Relaxed structures from a DFT study of SiI3CH3 adsorbed on Si-terminated tetragonal MoSi2(112)

They can include metastable forms and reference structures, such as a clean host or a free molecule. Learned potentials proposed many of the starting structures, and made any amorphous part.

A slab (CH3I3Mo24Si61), relaxed in rev-vdW-DF2 with the first 48 atoms held:
92
Lattice="12.8556 0 0 -3.222 9.6417 0 0 0 27.5" pbc="T T F"
Si 3.178 3.18 6
Si 9.606 3.18 6
Si -0.039 6.394 6
Si 6.389 6.394 6
Si 3.172 9.608 6
Si 9.6 9.608 6
Si 5.609 2.397 6.673
Si 12.036 2.397 6.673
Si 2.392 5.611 6.673
Si 8.82 5.611 6.673
Si -0.825 8.825 6.673
Si 5.603 8.825 6.673
Mo 1.581 1.583 7.321
Mo 8.009 1.583 7.321
Mo 4.793 4.797 7.321
Mo 11.22 4.797 7.321
Mo 1.576 8.011 7.321
Mo 8.004 8.011 7.321
Si 3.982 0.769 7.968
Si 10.41 0.769 7.968
Si 0.765 3.983 7.968
Si 7.193 3.983 7.968
Si 3.977 7.197 7.968
Si 10.404 7.197 7.968
Si 3.196 3.199 8.641
Si 9.624 3.199 8.641
Si -0.02 6.413 8.641
Si 6.407 6.413 8.641
Si 3.191 9.627 8.641
Si 9.619 9.627 8.641
Mo 5.597 2.385 9.289
Mo 12.024 2.385 9.289
Mo 2.38 5.599 9.289
Mo 8.808 5.599 9.289
Mo -0.836 8.813 9.289
Mo 5.591 8.813 9.289
Si 1.57 1.571 9.937
Si 7.997 1.571 9.937
Si 4.781 4.785 9.937
Si 11.209 4.785 9.937
Si 1.564 7.999 9.937
Si 7.992 7.999 9.937
Si 4 0.787 10.609
Si 10.428 0.787 10.609
Si 0.784 4.001 10.609
Si 7.212 4.001 10.609
Si 3.995 7.215 10.609
Si 10.423 7.215 10.609
Mo 3.187 3.188 11.259
Mo 9.619 3.189 11.27
Mo -0.028 6.402 11.261
Mo 6.399 6.406 11.263
Mo 3.183 9.616 11.261
Mo 9.611 9.618 11.262
Si 5.603 2.406 11.834
Si 8.817 5.626 11.824
Si -0.822 8.833 11.849
Si 12.038 2.398 11.855
Si 2.394 5.614 11.858
Si 5.604 8.829 11.86
Si 1.59 1.571 12.732
Si 8.02 1.568 12.727
Si 4.797 4.784 12.742
Si 11.239 4.786 12.721
Si 1.585 7.996 12.731
Si 8.011 8.001 12.738
Mo 4.024 0.808 13.174
Mo 10.452 0.805 13.172
Mo 0.806 4.021 13.171
Mo 7.235 4.022 13.154
Mo -2.408 7.234 13.166
Mo 4.019 7.234 13.169
Si 9.642 3.141 13.87
Si 3.218 3.157 13.855
Si 0.005 6.367 13.858
Si 6.43 6.362 13.864
Si 3.22 9.572 13.856
Si 9.644 9.58 13.859
Si -0.619 2.309 14.339
Si 5.838 2.296 14.29
Si 9.037 5.501 14.28
Si -0.624 8.735 14.327
Si 2.587 5.528 14.351
Si 5.807 8.728 14.354
I 7.959 1.773 17.238
I 5.047 4.639 17.227
I 8.919 5.66 17.467
Si 7.229 3.949 18.147
C 7.167 3.884 20.011
H 6.429 3.131 20.323
H 8.155 3.609 20.408
H 6.873 4.865 20.409

A slab (CH3I3Mo24Si61), relaxed in rev-vdW-DF2 with the first 48 atoms held:
92
Lattice="12.8556 0 0 -3.222 9.6417 0 0 0 27.5" pbc="T T F"
Si 3.178 3.18 6
Si 9.606 3.18 6
Si -0.039 6.394 6
Si 6.389 6.394 6
Si 3.172 9.608 6
Si 9.6 9.608 6
Si 5.609 2.397 6.673
Si 12.036 2.397 6.673
Si 2.392 5.611 6.673
Si 8.82 5.611 6.673
Si -0.825 8.825 6.673
Si 5.603 8.825 6.673
Mo 1.581 1.583 7.321
Mo 8.009 1.583 7.321
Mo 4.793 4.797 7.321
Mo 11.22 4.797 7.321
Mo 1.576 8.011 7.321
Mo 8.004 8.011 7.321
Si 3.982 0.769 7.968
Si 10.41 0.769 7.968
Si 0.765 3.983 7.968
Si 7.193 3.983 7.968
Si 3.977 7.197 7.968
Si 10.404 7.197 7.968
Si 3.196 3.199 8.641
Si 9.624 3.199 8.641
Si -0.02 6.413 8.641
Si 6.407 6.413 8.641
Si 3.191 9.627 8.641
Si 9.619 9.627 8.641
Mo 5.597 2.385 9.289
Mo 12.024 2.385 9.289
Mo 2.38 5.599 9.289
Mo 8.808 5.599 9.289
Mo -0.836 8.813 9.289
Mo 5.591 8.813 9.289
Si 1.57 1.571 9.937
Si 7.997 1.571 9.937
Si 4.781 4.785 9.937
Si 11.209 4.785 9.937
Si 1.564 7.999 9.937
Si 7.992 7.999 9.937
Si 4 0.787 10.609
Si 10.428 0.787 10.609
Si 0.784 4.001 10.609
Si 7.212 4.001 10.609
Si 3.995 7.215 10.609
Si 10.423 7.215 10.609
Mo 3.192 3.189 11.27
Mo 9.615 3.188 11.259
Mo -0.029 6.406 11.263
Mo 6.4 6.402 11.261
Mo 3.183 9.618 11.262
Mo 9.611 9.616 11.261
Si 12.03 2.406 11.834
Si 2.389 5.626 11.823
Si 5.606 8.833 11.849
Si 5.61 2.398 11.855
Si 8.822 5.614 11.858
Si -0.824 8.829 11.86
Si 1.592 1.568 12.728
Si 8.018 1.571 12.732
Si 4.811 4.786 12.721
Si 11.225 4.785 12.741
Si 1.583 8.001 12.738
Si 8.013 7.996 12.731
Mo 4.024 0.805 13.172
Mo 10.451 0.808 13.174
Mo 0.807 4.022 13.154
Mo 7.234 4.021 13.171
Mo -2.409 7.235 13.169
Mo 4.02 7.234 13.165
Si 3.214 3.141 13.87
Si 9.645 3.158 13.855
Si 0.002 6.362 13.864
Si 6.433 6.368 13.858
Si 3.215 9.58 13.859
Si 9.647 9.573 13.857
Si -0.592 2.297 14.29
Si 5.809 2.309 14.339
Si 2.608 5.502 14.278
Si 5.803 8.735 14.327
Si 9.015 5.529 14.351
Si -0.622 8.729 14.354
I -1.388 4.667 17.222
I 1.507 1.785 17.253
I 2.489 5.667 17.467
Si 0.787 3.969 18.149
C 0.723 3.913 20.014
H -0.021 3.167 20.329
H 1.708 3.633 20.413
H 0.435 4.899 20.407

A slab (CH3I3Mo24Si61), relaxed in rev-vdW-DF2 with the first 48 atoms held:
92
Lattice="12.8556 0 0 -3.222 9.6417 0 0 0 27.5" pbc="T T F"
Si 3.178 3.18 6
Si 9.606 3.18 6
Si -0.039 6.394 6
Si 6.389 6.394 6
Si 3.172 9.608 6
Si 9.6 9.608 6
Si 5.609 2.397 6.673
Si 12.036 2.397 6.673
Si 2.392 5.611 6.673
Si 8.82 5.611 6.673
Si -0.825 8.825 6.673
Si 5.603 8.825 6.673
Mo 1.581 1.583 7.321
Mo 8.009 1.583 7.321
Mo 4.793 4.797 7.321
Mo 11.22 4.797 7.321
Mo 1.576 8.011 7.321
Mo 8.004 8.011 7.321
Si 3.982 0.769 7.968
Si 10.41 0.769 7.968
Si 0.765 3.983 7.968
Si 7.193 3.983 7.968
Si 3.977 7.197 7.968
Si 10.404 7.197 7.968
Si 3.196 3.199 8.641
Si 9.624 3.199 8.641
Si -0.02 6.413 8.641
Si 6.407 6.413 8.641
Si 3.191 9.627 8.641
Si 9.619 9.627 8.641
Mo 5.597 2.385 9.289
Mo 12.024 2.385 9.289
Mo 2.38 5.599 9.289
Mo 8.808 5.599 9.289
Mo -0.836 8.813 9.289
Mo 5.591 8.813 9.289
Si 1.57 1.571 9.937
Si 7.997 1.571 9.937
Si 4.781 4.785 9.937
Si 11.209 4.785 9.937
Si 1.564 7.999 9.937
Si 7.992 7.999 9.937
Si 4 0.787 10.609
Si 10.428 0.787 10.609
Si 0.784 4.001 10.609
Si 7.212 4.001 10.609
Si 3.995 7.215 10.609
Si 10.423 7.215 10.609
Mo 3.192 3.19 11.272
Mo 9.616 3.189 11.263
Mo -0.029 6.405 11.263
Mo 6.4 6.401 11.261
Mo 3.183 9.618 11.262
Mo 9.611 9.616 11.262
Si 12.029 2.406 11.838
Si 2.387 5.627 11.822
Si 5.606 8.834 11.848
Si 5.611 2.397 11.855
Si 8.82 5.615 11.854
Si -0.823 8.828 11.86
Si 1.595 1.566 12.72
Si 8.019 1.57 12.733
Si 4.814 4.785 12.716
Si 11.227 4.783 12.733
Si 1.585 7.999 12.741
Si 8.012 7.994 12.729
Mo 4.024 0.805 13.171
Mo 10.452 0.806 13.174
Mo 0.806 4.023 13.157
Mo 7.233 4.021 13.17
Mo -2.408 7.234 13.171
Mo 4.021 7.234 13.165
Si 3.213 3.134 13.872
Si 9.647 3.15 13.863
Si 0.007 6.361 13.859
Si 6.433 6.363 13.86
Si 3.217 9.576 13.861
Si 9.648 9.563 13.857
Si -0.561 2.271 14.288
Si 5.818 2.302 14.337
Si 2.633 5.484 14.28
Si 9.028 5.517 14.338
Si 5.812 8.726 14.324
Si -0.611 8.725 14.354
H -0.738 4.473 16.388
I 1.715 1.755 17.233
I 2.539 5.673 17.328
C -0.764 4.376 17.485
H 11.366 3.597 17.762
H -1.07 5.334 17.93
Si 0.928 3.918 18.117
I 0.964 3.905 20.574

A slab (CH3I3Mo24Si61), relaxed in rev-vdW-DF2 with the first 48 atoms held:
92
Lattice="12.8556 0 0 -3.222 9.6417 0 0 0 27.5" pbc="T T F"
Si 3.178 3.18 6
Si 9.606 3.18 6
Si -0.039 6.394 6
Si 6.389 6.394 6
Si 3.172 9.608 6
Si 9.6 9.608 6
Si 5.609 2.397 6.673
Si 12.036 2.397 6.673
Si 2.392 5.611 6.673
Si 8.82 5.611 6.673
Si -0.825 8.825 6.673
Si 5.603 8.825 6.673
Mo 1.581 1.583 7.321
Mo 8.009 1.583 7.321
Mo 4.793 4.797 7.321
Mo 11.22 4.797 7.321
Mo 1.576 8.011 7.321
Mo 8.004 8.011 7.321
Si 3.982 0.769 7.968
Si 10.41 0.769 7.968
Si 0.765 3.983 7.968
Si 7.193 3.983 7.968
Si 3.977 7.197 7.968
Si 10.404 7.197 7.968
Si 3.196 3.199 8.641
Si 9.624 3.199 8.641
Si -0.02 6.413 8.641
Si 6.407 6.413 8.641
Si 3.191 9.627 8.641
Si 9.619 9.627 8.641
Mo 5.597 2.385 9.289
Mo 12.024 2.385 9.289
Mo 2.38 5.599 9.289
Mo 8.808 5.599 9.289
Mo -0.836 8.813 9.289
Mo 5.591 8.813 9.289
Si 1.57 1.571 9.937
Si 7.997 1.571 9.937
Si 4.781 4.785 9.937
Si 11.209 4.785 9.937
Si 1.564 7.999 9.937
Si 7.992 7.999 9.937
Si 4 0.787 10.609
Si 10.428 0.787 10.609
Si 0.784 4.001 10.609
Si 7.212 4.001 10.609
Si 3.995 7.215 10.609
Si 10.423 7.215 10.609
Mo 3.189 3.19 11.262
Mo 9.616 3.188 11.261
Mo -0.025 6.403 11.27
Mo 6.398 6.402 11.259
Mo 3.184 9.616 11.261
Mo 9.61 9.62 11.263
Si 5.611 2.405 11.849
Si 8.814 5.62 11.834
Si -0.827 8.84 11.823
Si 12.037 2.401 11.86
Si 2.394 5.612 11.855
Si 5.605 8.828 11.858
Si 1.588 1.574 12.738
Si 8.018 1.569 12.731
Si 4.801 4.785 12.732
Si 11.231 4.782 12.728
Si 1.595 8 12.721
Si 8.008 7.998 12.742
Mo 4.025 0.807 13.165
Mo 10.452 0.807 13.169
Mo 0.807 4.019 13.172
Mo 7.235 4.021 13.174
Mo -2.41 7.236 13.154
Mo 4.017 7.235 13.171
Si 9.652 3.145 13.856
Si 3.221 3.152 13.859
Si -0.003 6.355 13.87
Si 6.429 6.372 13.855
Si 3.216 9.582 13.858
Si 9.642 9.576 13.864
Si 5.808 2.308 14.327
Si 2.593 5.523 14.339
Si 9.046 5.511 14.29
Si -0.608 8.715 14.279
Si -0.616 2.301 14.354
Si 5.798 8.743 14.352
I 8.259 7.886 17.219
I 11.147 4.995 17.251
I -0.716 8.876 17.462
Si 10.433 7.183 18.146
C 10.369 7.13 20.011
H 9.622 6.387 20.327
H -1.503 6.848 20.412
H 10.083 8.117 20.402

A slab (CH3I3Mo24Si61), relaxed in rev-vdW-DF2 with the first 48 atoms held:
92
Lattice="12.8556 0 0 -3.222 9.6417 0 0 0 27.5" pbc="T T F"
Si 3.178 3.18 6
Si 9.606 3.18 6
Si -0.039 6.394 6
Si 6.389 6.394 6
Si 3.172 9.608 6
Si 9.6 9.608 6
Si 5.609 2.397 6.673
Si 12.036 2.397 6.673
Si 2.392 5.611 6.673
Si 8.82 5.611 6.673
Si -0.825 8.825 6.673
Si 5.603 8.825 6.673
Mo 1.581 1.583 7.321
Mo 8.009 1.583 7.321
Mo 4.793 4.797 7.321
Mo 11.22 4.797 7.321
Mo 1.576 8.011 7.321
Mo 8.004 8.011 7.321
Si 3.982 0.769 7.968
Si 10.41 0.769 7.968
Si 0.765 3.983 7.968
Si 7.193 3.983 7.968
Si 3.977 7.197 7.968
Si 10.404 7.197 7.968
Si 3.196 3.199 8.641
Si 9.624 3.199 8.641
Si -0.02 6.413 8.641
Si 6.407 6.413 8.641
Si 3.191 9.627 8.641
Si 9.619 9.627 8.641
Mo 5.597 2.385 9.289
Mo 12.024 2.385 9.289
Mo 2.38 5.599 9.289
Mo 8.808 5.599 9.289
Mo -0.836 8.813 9.289
Mo 5.591 8.813 9.289
Si 1.57 1.571 9.937
Si 7.997 1.571 9.937
Si 4.781 4.785 9.937
Si 11.209 4.785 9.937
Si 1.564 7.999 9.937
Si 7.992 7.999 9.937
Si 4 0.787 10.609
Si 10.428 0.787 10.609
Si 0.784 4.001 10.609
Si 7.212 4.001 10.609
Si 3.995 7.215 10.609
Si 10.423 7.215 10.609
Mo 3.191 3.19 11.272
Mo 9.616 3.189 11.263
Mo -0.029 6.405 11.263
Mo 6.4 6.401 11.261
Mo 3.183 9.618 11.262
Mo 9.611 9.616 11.261
Si 12.029 2.406 11.838
Si 2.387 5.627 11.822
Si 5.606 8.834 11.848
Si 5.611 2.397 11.855
Si 8.82 5.616 11.854
Si -0.823 8.828 11.86
Si 1.594 1.566 12.72
Si 8.018 1.57 12.732
Si 4.814 4.786 12.717
Si 11.227 4.783 12.733
Si 1.585 8 12.74
Si 8.012 7.994 12.729
Mo 4.024 0.805 13.171
Mo 10.452 0.806 13.174
Mo 0.806 4.023 13.158
Mo 7.233 4.021 13.17
Mo -2.408 7.234 13.171
Mo 4.021 7.234 13.165
Si 3.213 3.134 13.872
Si 9.647 3.149 13.863
Si 0.007 6.362 13.86
Si 6.433 6.364 13.86
Si 3.217 9.576 13.861
Si 9.648 9.564 13.857
Si -0.561 2.272 14.289
Si 5.817 2.303 14.337
Si 2.633 5.484 14.28
Si 9.03 5.516 14.338
Si 5.812 8.727 14.324
Si -0.61 8.724 14.355
H -0.739 4.453 16.421
I 1.746 1.757 17.226
I 2.543 5.679 17.325
C -0.749 4.358 17.518
H 11.389 3.574 17.806
H -1.056 5.315 17.966
Si 0.953 3.909 18.128
I 1.017 3.892 20.585
